Relaxed structures from a DFT study of a Ge vacancy near the interface of SiO2 on relaxed Si0.75Ge0.25(001)

They can include metastable forms and reference structures, such as a clean host or a free molecule. Learned potentials proposed many of the starting structures, and made any amorphous part.

A periodic cell (Ge47H8O144Si224, charge +1, net moment 1 μB), relaxed in HSE06:
423
Lattice="10.9898 10.9898 0 -10.9898 10.9898 0 0.0872 0.6446 30.3031" pbc="T T T"
H -8.251 8.344 0.059
H 2.74 8.347 0.066
O -0.353 5.277 0.157
O -0.362 16.27 0.158
O -0.062 0.369 0.348
O -5.671 9.12 0.449
O 5.313 9.12 0.443
O -7.447 10.943 0.427
O 3.535 10.937 0.424
O -0.065 11.343 0.353
Ge 1.729 7.319 0.561
Ge -4.369 12.195 0.551
Ge 6.617 12.2 0.55
Ge 1.726 18.31 0.557
Si 4.697 4.717 0.727
Si 4.706 15.713 0.741
Si 0.976 1.535 0.837
Si -4.387 6.273 0.78
Si -1.115 10.18 0.824
Si 9.874 10.195 0.809
Si 0.97 12.512 0.836
Si -4.408 17.256 0.753
Si -1.466 4.379 0.918
Si -1.477 15.366 0.908
Si 5.785 8.237 1.744
Si -5.209 8.242 1.758
Si -8.238 11.396 1.819
Si 2.752 11.389 1.822
Si 2.881 5.705 1.909
Si -5.388 13.899 1.946
Si 2.878 16.699 1.91
Si 0.118 19.49 1.944
Si 0.125 8.491 1.961
Si 5.607 13.899 1.956
Si -2.779 11.204 2.071
Si 8.214 11.211 2.065
Si -0.136 2.981 2.198
Si -0.146 13.964 2.187
Si -2.74 5.67 2.305
Si -2.769 16.657 2.282
Si -6.782 7.122 3.245
Si 4.213 7.12 3.242
Si -9.439 9.834 3.244
Si 1.465 4.342 3.292
Si -4.025 9.677 3.303
Si 6.959 9.676 3.284
Si 1.556 9.823 3.26
Si -6.837 12.622 3.286
Si 4.154 12.607 3.284
Si 1.454 15.321 3.279
Si -1.299 18.151 3.336
Si -1.26 7.154 3.381
Si -1.451 1.574 3.484
Si -4.045 4.165 3.475
Si -1.45 12.554 3.484
Si -4.056 15.152 3.471
Ge -5.485 11.121 4.622
Ge 5.524 11.111 4.621
Si 2.813 2.986 4.691
Ge -5.476 5.664 4.678
Ge 0.121 5.705 4.74
Ge 5.516 5.666 4.68
Si -8.126 8.472 4.654
Si 2.882 8.462 4.678
Si 8.352 8.47 4.737
Ge 0.078 11.139 4.673
Ge -10.907 11.151 4.664
Si 2.81 13.966 4.676
Ge 0.063 16.7 4.676
Si -2.639 8.454 4.753
Si -2.694 2.929 4.891
Si -2.707 13.909 4.886
Ge 1.448 1.594 6.083
Si -1.286 4.329 6.141
Si 4.149 4.332 6.117
Ge -4.037 7.044 6.091
Ge 6.944 7.069 6.075
Si -6.824 9.795 6.089
Si -1.278 9.786 6.122
Si 4.179 9.788 6.102
Si 9.699 9.814 6.111
Ge 6.883 12.503 6.133
Ge 1.45 12.571 6.078
Si -1.293 15.297 6.121
Si 4.139 15.303 6.098
Ge 1.469 18.098 6.072
Ge 1.562 7.096 6.166
Ge -4.08 12.481 6.155
Si -5.45 8.439 7.445
Si 0.084 2.973 7.482
Si -2.668 5.671 7.492
Si 0.076 8.432 7.502
Si 5.578 8.456 7.485
Si -2.659 11.122 7.501
Si -8.176 11.164 7.459
Si 2.828 11.164 7.466
Si 8.349 11.188 7.47
Si -5.523 13.921 7.486
Si 0.063 13.939 7.477
Si 5.504 13.933 7.468
Si -2.661 16.704 7.47
Si 2.801 16.675 7.463
Si 0.058 19.443 7.473
Si 2.958 5.693 7.625
Si -3.897 15.126 8.675
Si -1.306 1.602 8.814
Si -4.053 4.278 8.807
Si 1.474 4.309 8.838
Si -6.83 7.077 8.796
Si -1.33 7.068 8.833
Si -9.54 9.794 8.824
Si -4.056 9.762 8.813
Si 1.485 9.772 8.826
Si 6.964 9.836 8.782
Si -6.855 12.545 8.848
Si -1.305 12.541 8.798
Si 4.145 12.575 8.824
Si 1.442 15.293 8.811
Si -1.328 18.083 8.826
Si 4.413 7.076 9.021
Si 8.22 8.422 10.139
Si -2.672 2.943 10.183
Ge 0.033 5.649 10.194
Si -8.178 8.425 10.188
Si -2.707 8.429 10.184
Si 2.863 8.418 10.231
Ge -5.445 11.149 10.191
Ge 0.074 11.154 10.216
Ge 5.549 11.184 10.181
Si -8.179 13.939 10.203
Si -2.66 13.886 10.226
Si 2.803 13.95 10.184
Ge 0.016 16.638 10.175
Ge 5.523 16.656 10.162
Ge 0.032 22.149 10.191
Ge 6.607 6.993 11.262
Si -1.401 20.751 11.531
Si -1.344 4.276 11.595
Ge 1.444 7.03 11.594
Ge -4.082 7.061 11.59
Si -6.825 9.773 11.576
Si -1.361 9.777 11.55
Si 4.15 9.838 11.583
Ge -9.55 12.577 11.629
Ge -4.062 12.554 11.629
Ge 1.436 12.617 11.618
Ge 6.946 12.591 11.608
Si -6.848 15.282 11.587
Si -1.366 15.284 11.588
Si 4.146 15.295 11.567
Ge 1.427 18.019 11.579
Si -2.891 16.643 12.77
Si -2.708 5.65 12.937
Si -0.02 8.4 12.889
Si 5.439 8.392 12.901
Si 8.315 11.143 12.946
Si -8.145 11.153 12.945
Si -0.059 19.378 12.86
Si 0.031 2.966 13.004
Si 2.775 5.593 12.985
Si -5.498 8.417 12.976
Si -2.659 11.139 12.969
Si 2.839 11.21 12.956
Si -5.467 13.989 12.954
Si 0.013 13.973 13.003
Si 5.542 14.011 12.951
Si 2.777 16.596 12.975
Si 1.37 9.793 14.13
Si 1.346 20.752 14.121
Si 6.948 9.7 14.212
Si -1.461 17.965 14.159
Si -1.338 6.983 14.274
Si 4.047 7.053 14.293
Si -4.027 9.729 14.279
Si -6.759 12.565 14.291
Si -1.349 12.582 14.319
Si 4.242 12.607 14.289
Si 9.641 12.574 14.31
Si -4.149 15.395 14.324
Si 4.062 18.038 14.3
Si 1.424 4.26 14.428
Si 1.419 15.267 14.408
Si 6.872 15.396 14.351
Si 2.609 19.399 15.549
Si -2.659 8.367 15.637
Si 2.616 8.426 15.557
Ge 0.073 11.145 15.619
Ge 5.661 11.145 15.6
Ge -5.322 11.157 15.649
Si -2.732 14.008 15.602
Si 8.273 13.995 15.617
Si -2.692 19.35 15.599
Ge 0.067 22.127 15.606
Si -8.173 13.811 15.731
Si 2.813 13.832 15.735
Ge -0.036 16.715 15.713
Ge 0.038 5.716 15.806
Ge 5.439 5.816 15.768
Ge 5.456 16.805 15.781
Ge -7.264 10.135 16.685
Ge 3.737 10.151 16.682
Si -0.885 9.347 16.83
Si -8.988 11.809 16.819
Si 2.01 11.823 16.824
Si -0.909 20.33 16.793
Si 0.811 18.675 16.911
Si 0.848 7.695 16.961
Si 7.093 12.543 16.972
Si -3.898 12.571 16.995
Si -4.107 7.244 17.13
Si 6.868 7.242 17.116
Ge -1.261 15.12 17.137
Si -6.806 15.224 17.062
Si 4.189 15.228 17.069
Ge -1.253 4.118 17.17
H -0.24 3.056 17.613
H -0.23 14.068 17.558
O -2.655 11.981 17.919
O 8.326 11.952 17.907
O -3.458 6.107 18.083
H -7.074 9.729 18.137
H 3.946 9.754 18.133
O -3.466 17.093 18.063
O 3.258 5.064 18.174
O -4.675 8.386 18.171
O 6.311 8.38 18.167
Si 5.45 13.602 18.235
O 3.269 16.055 18.187
Si -5.552 13.61 18.25
O -1.308 20.742 18.343
O -1.281 9.787 18.371
O -9.172 11.676 18.479
O 1.833 11.677 18.484
O 1.078 7.59 18.608
O -6.683 12.479 18.623
O 4.324 12.48 18.647
O 1.037 18.547 18.556
Si -2.272 5.401 18.917
Si -2.286 16.377 18.897
Si 8.816 10.921 19.05
Si -2.17 10.947 19.063
O 0.856 5.105 19.3
O 0.851 16.079 19.287
O 2.231 2.959 19.378
Si 2.35 4.533 19.409
O -1.251 6.56 19.434
Si -8.107 12.494 19.39
Si 2.893 12.493 19.401
O 2.241 13.947 19.386
Si 2.35 15.522 19.411
O -1.269 17.528 19.436
Si 6.446 9.045 19.64
Si -4.539 9.055 19.641
O 6.076 14.122 19.633
Si 0.332 17.569 19.637
Si 0.347 6.597 19.659
O -3.526 10.304 19.662
O 7.463 10.291 19.666
O -4.975 14.111 19.675
O -2.942 4.717 20.229
O -5.994 9.573 20.155
O 4.992 9.567 20.153
O -1.288 11.689 20.213
O 9.713 11.664 20.188
O -2.959 15.675 20.195
O -4.007 7.987 20.749
O 6.977 7.978 20.749
Si -4.402 15.172 20.728
Si 6.599 15.177 20.718
O 2.956 4.925 20.84
O 2.941 15.922 20.847
O 5.511 16.363 20.835
O 3.79 7.378 20.896
O -7.84 12.046 20.904
O 3.151 12.046 20.917
O -5.469 16.376 20.851
O 3.795 18.368 20.888
O 0.733 6.911 21.187
O 0.729 17.896 21.162
Si 4.1 5.883 21.415
Si -6.795 8.861 21.379
Si 4.193 8.862 21.383
Si 4.098 16.872 21.41
Si -0.716 11.319 21.688
Si 10.278 11.312 21.671
O -8.109 9.665 21.837
O 2.88 9.665 21.844
O -1.023 9.752 21.89
O -10.115 11.491 21.915
O 0.872 11.49 21.924
O -1.013 20.736 21.88
Si -8.536 11.211 22.092
Si 2.45 11.21 22.102
O -4.223 14.416 22.13
O 6.752 14.405 22.115
Si -4.255 8.031 22.354
Si 6.736 8.034 22.356
O -5.72 8.696 22.598
O 5.272 8.702 22.599
Si 0.434 17.636 22.727
Si 0.433 6.654 22.75
O -1.499 12.163 22.812
O 9.489 12.162 22.787
O -4.143 6.538 22.933
O -4.144 17.536 22.943
O 4.028 5.834 23.021
O 4.036 16.826 23.017
O -0.068 5.167 23.145
O -0.859 7.516 23.138
O -3.159 8.92 23.112
O 7.838 8.924 23.104
O -0.067 16.151 23.133
O -0.859 18.495 23.115
Si -1.555 8.943 23.168
Si -1.546 19.927 23.157
O 1.753 6.994 23.627
O -7.995 11.614 23.558
O 2.987 11.611 23.57
Si 6.364 14.062 23.638
O 1.755 17.975 23.606
O -5.968 13.207 23.744
O 5.019 13.197 23.739
Si -4.62 14.07 23.651
Si 3.094 6.327 24.249
Si -1.901 12.843 24.218
Si 9.088 12.836 24.197
O 7.518 13.136 24.247
Si 3.094 17.314 24.241
O -3.47 13.143 24.266
O -1.077 3.197 24.374
Si -0.959 4.784 24.446
Si -3.954 5.868 24.393
O -1.074 14.194 24.386
Si -0.952 15.781 24.442
Si -3.948 16.865 24.401
O -2.396 5.511 24.547
O -4.763 15.466 24.463
O 6.223 15.458 24.451
O -2.389 16.509 24.546
O -1.151 9.564 24.565
Si -7.045 12.387 24.617
Si 3.945 12.383 24.622
O -1.128 20.537 24.555
O 2.771 5.046 25.158
O 3.892 7.401 25.154
O 2.775 16.034 25.154
O 3.883 18.391 25.151
O -7.945 13.454 25.417
O 3.056 13.456 25.427
O -4.517 6.928 25.49
O -1.588 11.928 25.501
O 9.397 11.913 25.475
O -4.507 17.924 25.501
O -6.346 11.431 25.735
O 4.645 11.424 25.736
O -0.179 5.184 25.797
Si -0.934 10.503 25.816
O -0.169 16.187 25.789
Si -0.928 21.486 25.802
O 0.662 10.632 26.018
O 0.666 21.632 26.013
Si 3.157 3.872 26.179
Si -5.869 7.522 26.194
Si 5.126 7.521 26.201
Si 3.164 14.867 26.184
O -5.767 9.065 26.675
O 5.222 9.061 26.688
O -6.391 15.067 26.878
O 4.603 15.08 26.886
Si -6.499 10.467 27.041
Si 4.49 10.465 27.045
O -1.597 9.855 27.145
O -1.592 20.84 27.131
O -8.079 10.255 27.304
O 2.909 10.254 27.307
O 2.155 3.873 27.418
Si -0.421 5.122 27.38
Si -9.558 10.849 27.417
Si 1.43 10.848 27.419
O 2.16 14.866 27.422
Si -0.42 16.116 27.372
O 4.872 6.611 27.515
O 4.874 17.612 27.515
O -1.912 16.635 27.736
O -1.908 5.647 27.752
O -9.64 12.406 27.776
O 1.348 12.408 27.766
O -0.277 3.602 27.965
O 0.669 6.131 28.048
O -0.274 14.596 27.956
Si -5.852 16.081 28.01
Si 5.141 16.095 28.018
O 0.663 17.126 28.049
O -4.288 15.706 28.153
O 6.705 15.72 28.164
Si 1.176 2.931 28.255
Si 1.176 13.921 28.25
O 0.625 10.016 28.548
O -5.926 11.076 28.452
O 5.061 11.082 28.452
O 0.626 21 28.54
Si -0.931 9.537 28.578
Si -0.933 20.529 28.569
Si -3.036 5.441 28.882
Si -3.04 16.425 28.865
O -0.89 7.985 28.965
O -0.899 18.979 28.969
Si 0.315 6.975 29.385
Si 0.307 17.968 29.386
O -6.552 15.934 29.465
O 4.445 15.954 29.475
O -3.605 17.803 29.547
O -3.596 6.82 29.568
H -3.556 13.385 29.634
H 7.422 13.391 29.629
O -1.738 10.308 29.741
O 9.253 10.326 29.723
O 1.556 2.998 29.817
O 1.548 13.976 29.815
O -2.423 15.478 30.045
O -2.422 4.492 30.062
Si -5.904 11.211 30.09
Si 5.081 11.214 30.09

A periodic cell (Ge47H8O144Si224), relaxed in HSE06:
423
Lattice="10.9898 10.9898 0 -10.9898 10.9898 0 0.0872 0.6446 30.3031" pbc="T T T"
H -8.283 8.346 0.086
H 2.721 8.339 0.079
O -0.376 5.277 0.164
O -0.4 16.278 0.173
O -0.08 0.357 0.362
O -5.679 9.113 0.45
O -7.459 10.933 0.433
O 3.514 10.93 0.433
O -0.077 11.343 0.356
O 5.292 9.111 0.464
Ge 1.714 7.311 0.58
Ge -4.386 12.196 0.568
Ge 6.598 12.184 0.57
Ge 1.7 18.304 0.584
Si 4.684 4.711 0.74
Si 0.962 1.524 0.843
Si -4.412 6.263 0.789
Si -1.127 10.181 0.833
Si 9.855 10.183 0.826
Si 4.683 15.699 0.752
Si -4.424 17.25 0.771
Si -1.48 4.371 0.93
Si 0.956 12.511 0.851
Si -1.5 15.362 0.931
Si -5.221 8.245 1.77
Si 5.763 8.226 1.767
Si -8.25 11.388 1.829
Si 2.732 11.377 1.837
Si 2.869 5.696 1.927
Si 2.86 16.69 1.924
Si 0.105 8.486 1.972
Si -5.406 13.897 1.968
Si 5.575 13.872 1.975
Si 0.087 19.479 1.972
Si -2.79 11.206 2.083
Si 8.19 11.19 2.087
Si -0.145 2.971 2.206
Si -0.163 13.961 2.203
Si -2.773 5.651 2.31
Si -2.794 16.646 2.306
Si -6.792 7.119 3.248
Si 1.451 4.334 3.31
Si 4.199 7.104 3.27
Si 6.942 9.649 3.315
Si -4.054 9.704 3.326
Si -9.457 9.827 3.253
Si 1.54 9.816 3.275
Si -6.856 12.618 3.303
Si 4.139 12.56 3.322
Si 1.441 15.315 3.296
Si -1.31 7.152 3.368
Si -1.326 18.134 3.371
Si -1.468 1.563 3.489
Si -1.472 12.558 3.506
Si -4.077 15.147 3.504
Si 6.913 15.135 3.483
Ge 0.062 0.149 4.674
Si 2.81 2.984 4.717
Ge -5.494 5.657 4.685
Ge 0.048 5.689 4.71
Ge 5.497 5.657 4.724
Si 2.85 8.441 4.695
Si -8.119 8.484 4.657
Ge 5.486 11.029 4.686
Ge 0.062 11.138 4.682
Ge -5.472 11.186 4.682
Si 2.798 13.947 4.686
Ge 0.058 16.692 4.698
Si 8.316 8.44 4.785
Si -2.666 8.464 4.754
Si -2.74 2.891 4.894
Si -2.711 13.921 4.92
Ge 1.423 1.59 6.087
Si -1.348 4.312 6.124
Ge -4.062 7.052 6.093
Ge 1.445 7.1 6.116
Si -6.826 9.823 6.095
Si -1.327 9.815 6.126
Ge 1.453 12.549 6.091
Si 4.133 15.286 6.103
Ge 1.49 18.097 6.065
Si -1.3 20.78 6.124
Si 4.129 4.33 6.169
Si 4.168 9.661 6.205
Ge 6.859 12.45 6.152
Si -1.288 15.305 6.155
Ge -4.055 18.011 6.157
Ge -4.124 12.605 6.264
Si -5.457 8.464 7.449
Si -0.022 2.913 7.457
Si -2.705 5.665 7.488
Si 2.747 5.65 7.533
Si 0.014 8.446 7.492
Si 2.817 11.123 7.477
Si 8.281 11.09 7.496
Si -8.15 11.216 7.467
Si -2.676 11.175 7.513
Si 0.08 13.931 7.481
Si 5.491 13.904 7.472
Si -2.622 16.682 7.53
Si 2.812 16.671 7.467
Si 0.114 19.463 7.466
Si 5.484 8.22 7.664
Si -5.451 14.129 7.668
Si 1.335 4.264 8.789
Si -6.824 7.086 8.794
Si -1.38 7.077 8.827
Si 6.916 9.699 8.826
Si -9.502 9.827 8.822
Si -4.073 9.806 8.813
Si 1.434 9.768 8.824
Si 4.146 12.533 8.828
Si 9.615 12.527 8.811
Si -6.843 12.639 8.845
Si -1.311 12.582 8.82
Si 1.467 15.28 8.816
Si 6.915 15.251 8.806
Si -1.246 18.091 8.798
Si -3.974 15.555 9.1
Si 4.082 6.744 9.15
Si -2.669 19.374 10.15
Si 2.765 3.018 10.16
Ge -0.027 5.648 10.183
Si 2.759 8.38 10.219
Si -8.15 8.45 10.189
Si -2.736 8.457 10.18
Ge 5.541 11.123 10.181
Ge -5.443 11.222 10.186
Ge 0.059 11.171 10.207
Si 2.824 13.926 10.186
Si 8.288 13.905 10.18
Si -2.62 13.969 10.209
Ge 0.063 16.638 10.184
Ge 5.519 16.656 10.161
Ge 0.051 22.165 10.183
Si 4.081 4.654 11.244
Ge -4.036 17.71 11.237
Si 4.175 9.714 11.546
Si -1.398 9.823 11.539
Si -1.344 20.747 11.536
Si -1.385 4.268 11.588
Ge -4.096 7.076 11.585
Ge 1.329 7.065 11.61
Si -6.805 9.821 11.564
Ge 6.937 12.543 11.602
Ge -9.552 12.627 11.605
Ge 1.492 12.56 11.619
Ge -4.054 12.663 11.597
Si -1.248 15.234 11.621
Si 4.162 15.28 11.568
Ge 1.475 18.024 11.578
Si -5.494 14.238 12.736
Si 5.531 8.216 12.764
Si 2.728 5.633 12.919
Si -2.735 5.652 12.932
Si -0.098 8.437 12.904
Si 2.889 11.123 12.933
Si 8.329 11.111 12.936
Si -8.125 11.222 12.911
Si -2.676 11.21 12.944
Si 5.55 13.979 12.943
Si -2.656 16.62 12.878
Si 0.017 19.399 12.87
Si 0.005 2.97 12.99
Si -5.492 8.451 12.969
Si 0.112 13.934 13.023
Si 2.816 16.599 12.981
Si 6.97 9.605 14.145
Si 1.364 9.779 14.12
Si -6.744 12.742 14.141
Si 1.402 20.798 14.113
Si 4.064 7.034 14.231
Si -1.309 17.978 14.23
Si -1.385 6.998 14.28
Si -4.017 9.781 14.25
Si -1.321 12.595 14.315
Si 4.266 12.551 14.269
Si 9.637 12.56 14.3
Si -4.118 15.429 14.279
Si 6.867 15.377 14.342
Si 4.087 18.059 14.301
Si 1.41 4.282 14.381
Si 1.488 15.253 14.428
Si 2.631 8.407 15.519
Ge -5.312 11.295 15.517
Si 2.656 19.444 15.55
Si -2.679 8.406 15.641
Ge 0.089 11.146 15.617
Ge 5.692 11.072 15.555
Si -2.716 14.032 15.575
Si 8.273 13.981 15.608
Si -2.641 19.338 15.597
Ge 0.085 22.138 15.596
Ge 5.462 5.832 15.733
Si 2.867 13.796 15.729
Si -8.164 13.86 15.678
Ge 0.027 5.726 15.778
Ge 0.078 16.717 15.768
Ge 5.471 16.802 15.772
Ge -7.209 10.232 16.598
Ge 3.754 10.122 16.656
Si -0.873 9.348 16.823
Si 2.037 11.802 16.818
Si -8.966 11.853 16.775
Si -0.872 20.335 16.797
Si 0.862 7.689 16.939
Si 7.101 12.5 16.941
Si 0.875 18.702 16.938
Si -3.876 12.602 16.963
Si -6.788 15.243 17.028
Si 6.892 7.246 17.099
Si -4.107 7.251 17.123
Ge -1.245 15.142 17.121
Si 4.224 15.213 17.059
Ge -1.249 4.116 17.153
H -0.228 3.061 17.598
H -0.257 14.055 17.565
O 8.339 11.94 17.894
O -2.662 11.957 17.89
H -6.937 9.867 18.048
O -3.432 6.125 18.074
H 3.965 9.718 18.106
O -3.467 17.097 18.067
O 3.283 5.065 18.163
O -4.698 8.372 18.175
O 6.338 8.391 18.151
Si -5.528 13.636 18.22
Si 5.478 13.583 18.22
O 3.289 16.032 18.174
O -1.273 20.749 18.348
O -1.267 9.783 18.37
O -9.135 11.698 18.437
O 1.861 11.654 18.48
O 1.095 7.583 18.589
O -6.646 12.502 18.616
O 1.083 18.583 18.591
O 4.338 12.488 18.659
Si -2.258 5.404 18.908
Si -2.27 16.393 18.887
Si -2.173 10.939 19.046
Si 8.836 10.921 19.043
O 0.88 5.101 19.288
O 0.867 16.096 19.264
O 2.258 2.96 19.388
Si 2.376 4.535 19.396
O -1.23 6.555 19.429
Si -8.075 12.498 19.368
Si 2.901 12.496 19.395
O 2.223 13.94 19.364
Si 2.355 15.514 19.391
O -1.248 17.549 19.413
Si 0.368 6.593 19.644
Si -4.547 9.049 19.637
Si 6.464 9.046 19.626
O -3.527 10.294 19.648
O 6.138 14.103 19.605
O -4.957 14.16 19.641
Si 0.351 17.583 19.633
O 7.487 10.287 19.668
O 5.01 9.573 20.139
O -2.931 4.735 20.229
O -6.002 9.567 20.153
O -1.301 11.69 20.202
O 9.724 11.671 20.186
O -2.934 15.699 20.201
O 6.984 7.976 20.738
Si -4.384 15.197 20.715
Si 6.615 15.165 20.704
O 2.978 4.934 20.829
O -4.013 7.987 20.75
O 2.943 15.907 20.833
O 5.508 16.335 20.823
O 3.798 7.391 20.89
O -7.816 12.021 20.877
O 3.153 12.071 20.92
O -5.448 16.401 20.858
O 3.802 18.354 20.894
O 0.751 6.904 21.177
O 0.73 17.878 21.169
Si 4.112 5.897 21.41
Si -6.799 8.853 21.377
Si 4.207 8.874 21.369
Si 4.1 16.852 21.405
Si -0.719 11.326 21.675
Si 10.297 11.322 21.666
O -8.114 9.655 21.835
O 2.896 9.68 21.83
O -1.038 9.765 21.894
O -10.097 11.513 21.901
O 0.873 11.484 21.903
O -0.978 20.745 21.888
Si -8.522 11.21 22.076
Si 2.453 11.22 22.094
O -4.225 14.42 22.11
O 6.754 14.393 22.104
Si 6.748 8.044 22.344
Si -4.261 8.028 22.354
O -5.724 8.699 22.599
O 5.284 8.713 22.589
Si 0.44 6.655 22.738
Si 0.433 17.631 22.734
O -1.483 12.186 22.802
O 9.508 12.17 22.784
O -4.161 6.534 22.93
O -4.127 17.553 22.949
O 4.031 5.845 23.017
O 4.028 16.801 23.013
O -0.061 5.171 23.147
O -0.854 7.518 23.112
O -3.161 8.908 23.118
O 7.85 8.944 23.079
O -0.858 18.498 23.116
Si -1.557 8.941 23.166
O -0.07 16.15 23.151
Si -1.536 19.934 23.153
O -7.979 11.615 23.541
O 1.755 6.999 23.623
O 2.979 11.617 23.568
Si -4.618 14.078 23.634
Si 6.369 14.052 23.63
O 1.757 17.971 23.607
O -5.958 13.205 23.741
O 5.022 13.19 23.742
Si 3.095 6.329 24.246
Si -1.895 12.848 24.213
Si 9.095 12.839 24.192
O 7.522 13.122 24.234
O -3.462 13.159 24.249
Si 3.093 17.303 24.239
O -1.086 3.208 24.372
Si -0.959 4.794 24.446
Si -3.957 5.865 24.389
O -1.063 14.191 24.413
O 6.234 15.447 24.446
O -4.768 15.474 24.446
Si -3.948 16.87 24.402
O -2.393 5.527 24.535
Si -0.952 15.78 24.462
O -1.148 9.544 24.571
Si -7.038 12.386 24.611
Si 3.942 12.382 24.624
O -2.392 16.502 24.558
O -1.139 20.535 24.563
O 3.888 18.379 25.144
O 2.771 5.046 25.153
O 3.89 7.401 25.155
O 2.766 16.03 25.16
O -7.94 13.456 25.407
O 3.053 13.456 25.426
O -4.519 6.92 25.491
O -1.607 11.912 25.486
O 9.411 11.92 25.471
O -4.511 17.923 25.506
O -6.351 11.429 25.736
O 4.635 11.421 25.742
O -0.189 5.192 25.802
Si -0.943 10.495 25.817
O -0.174 16.194 25.809
Si -0.929 21.487 25.805
O 0.652 10.639 26.021
O 0.666 21.618 26.012
Si 3.154 3.872 26.177
Si -5.871 7.516 26.195
Si 5.121 7.519 26.207
Si 3.157 14.864 26.19
O -5.773 9.061 26.671
O 5.218 9.06 26.691
O -6.397 15.07 26.881
O 4.597 15.08 26.887
Si -6.502 10.464 27.044
O -1.605 9.855 27.148
Si 4.48 10.461 27.052
O -1.598 20.855 27.137
O -8.083 10.249 27.304
O 2.898 10.243 27.302
O 2.147 3.866 27.412
Si -0.432 5.12 27.387
Si -9.562 10.844 27.418
Si 1.422 10.846 27.423
O 2.155 14.86 27.429
Si -0.427 16.111 27.392
O 4.864 6.61 27.519
O 4.871 17.608 27.517
O -1.922 5.639 27.758
O -9.645 12.403 27.762
O 1.352 12.404 27.774
O -1.92 16.626 27.755
O -0.285 3.595 27.958
O -0.28 14.585 27.962
Si -5.862 16.08 28.02
Si 5.133 16.09 28.027
O 0.657 6.124 28.06
O 0.657 17.112 28.075
O -4.297 15.707 28.16
O 6.695 15.708 28.171
Si 1.167 2.925 28.252
Si 1.172 13.916 28.263
O 0.615 10.014 28.549
O -5.933 11.071 28.457
O 5.043 11.071 28.465
O 0.62 21.004 28.544
Si -0.941 9.536 28.584
Si -0.939 20.532 28.575
Si -3.047 5.431 28.893
Si -3.052 16.421 28.883
O -0.899 7.983 28.964
O -0.906 18.979 28.955
Si 0.303 6.972 29.397
Si 0.289 17.967 29.404
O -6.563 15.932 29.472
O 4.432 15.948 29.479
O -3.614 6.806 29.576
H -3.584 13.388 29.644
H 7.408 13.371 29.649
O -3.616 17.799 29.562
O -1.746 10.308 29.746
O 9.244 10.319 29.732
O 1.539 2.981 29.815
O 1.539 13.973 29.828
O -2.429 4.479 30.067
Si -5.914 11.207 30.099
Si 5.062 11.203 30.107
O -2.441 15.47 30.061
